Relaxed structures: P21/c LaTaO4(100) on Pm-3m SrTiO3(110)

1 cell of LaTaO4(100) on 2 of SrTiO3(110), with [010] along [1-10]; the film is strained by +0.1% and −0.8% in the plane and +0.4% along its normal. The learned potential PET-MAD placed the film on the substrate, for up to three pairs of terminations. DFT then relaxed up to 6 Å on each side of the interface, with the rest of the substrate held and the rest of the film rigid, and the same atoms of each slab alone.

The strained slab of P21/c LaTaO4(100) alone (12 La, 48 O and 12 Ta atoms), relaxed in r2SCAN+rVV10:
72
Lattice="0 5.5182 0 -7.804 0 0 0 0 34.56" pbc="T T F"
O -3.971 2.488 6.962
O -0.069 5.319 6.967
O -7.597 2.574 7.289
O -3.695 5.236 7.284
La -1.846 3.825 7.543
La -5.743 3.981 7.543
Ta -7.78 1.056 8.413
Ta -3.878 1.233 8.413
O -5.827 0.717 8.494
O -1.925 1.574 8.493
O -4.428 2.98 9.411
O -0.537 4.831 9.418
O -3.624 0.217 10.142
O -7.526 2.069 10.148
O -2.202 3.434 11.018
Ta -0.199 3.802 11.044
Ta -4.102 4.004 11.046
O -6.103 4.375 11.005
O -4.373 2.577 12.314
O -0.446 5.217 12.331
La -6.185 1.032 12.371
La -2.278 1.256 12.379
O -0.172 2.609 12.646
O -4.068 5.197 12.644
O -2.412 2.441 14.413
O -6.322 5.367 14.419
O -6.011 2.465 14.739
La -0.306 3.79 14.688
La -4.205 4.02 14.697
O -2.136 5.353 14.736
O -4.289 0.684 16.035
Ta -6.246 1.062 16.023
Ta -2.336 1.23 16.029
O -0.379 1.609 16.017
O -2.884 2.991 16.872
O -6.806 4.825 16.883
O -2.075 0.226 17.678
O -6.003 2.065 17.682
O -0.696 3.44 18.543
Ta -6.543 3.821 18.535
Ta -2.633 3.987 18.539
O -4.592 4.353 18.533
O -2.863 2.577 19.813
O -6.74 5.217 19.83
La -4.675 1.032 19.87
La -0.767 1.256 19.878
O -6.465 2.609 20.145
O -2.558 5.197 20.143
O -0.902 2.441 21.912
O -4.812 5.367 21.918
O -4.501 2.465 22.238
La -6.6 3.79 22.186
La -2.695 4.02 22.196
O -0.626 5.353 22.235
O -2.776 0.679 23.54
Ta -4.768 1.045 23.518
Ta -0.866 1.248 23.521
O -6.676 1.613 23.528
O -1.35 2.974 24.415
O -5.255 4.842 24.421
O -0.536 0.214 25.143
O -4.449 2.081 25.146
O -6.96 3.48 26.071
Ta -1.12 3.987 26.15
O -3.057 4.328 26.069
Ta -5.022 3.825 26.151
La -3.152 1.077 27.015
La -7.052 1.216 27.018
O -1.284 2.473 27.274
O -5.184 5.339 27.28
O -4.917 2.567 27.597
O -1.015 5.244 27.595
